BeCu2SiSe2S2 (Amm2)

BeCu2SiSe2S2 was modelled from BeCu2SiSe4 (I-42m; itself a constructed crystal) by rearranging the Be and Si atoms into a pattern of space group Amm2, then making a 1 + 1 superlattice of Se and S (010) planes (on the ordered crystal's own axes).

The geometry is from r2SCAN (VASP, 500 eV cutoff) under symmetry constraints. Single-point runs followed with the hybrid HSE06 (VASP). Values from PBEsol (GPAW) follow a separate relaxation.

Computing times, on virtual CPUs of a shared Intel Xeon server
Method | k-points | One run
r2SCAN (VASP) | 8×5×5 | not given
r2SCAN (GPAW) | 8×5×5 | 2.7 min on 4 CPUs
PBEsol (GPAW) | 8×5×5 | 2.7 min on 2 CPUs
SCAN (VASP) | 8×5×5 | not given
rMS-RPBEl (VASP) | 8×5×5 | not given
HSE06 (VASP) | 4×3×3 | not given
HSE03 (VASP) | 4×3×3 | not given
One run is the wall time to compute the 8-atom cell from scratch, at fixed geometry with those k-points, plus any analysis of its bands, orbitals and charges, which differs between methods.

The formation energy's elemental references include the S8 molecule.

The crystal is orthorhombic, Amm2 (No. 38), with a = 3.697 Å, b = 7.255 Å, c = 10.842 Å. Its sites are Be 2a (0, 0, 0.9991); Si 2a (0, 0, 0.5130); Cu 4e (1/2, 0.274, 0.2391); S 4d (0, 0.251, 0.1195); Se 2b (1/2, 0, 0.3758), 2b (1/2, 0, 0.8949). Be has 2 S at 2.24 and 2 Se at 2.17 Å; Cu has 2 S at 2.26 and 2 Se at 2.35 to 2.48 Å; Si has 2 S at 2.14 and 2 Se at 2.37 Å.

Property | Method and value
Band gap (eV) | r2SCAN gives 0.07, HSE06 gives 0.70, PBEsol gives 0.00
Formation energy (eV/atom) | r2SCAN gives −0.542, PBEsol gives −0.459
Volume per atom (Å³) | r2SCAN gives 18.18, PBEsol gives 17.92

The r2SCAN gap is so narrow that the bands may be crossed or inverted.

At 0 K, the machine-learned potential PET-MAD-S 1.6 finds no imaginary vibration in a supercell of 64 atoms.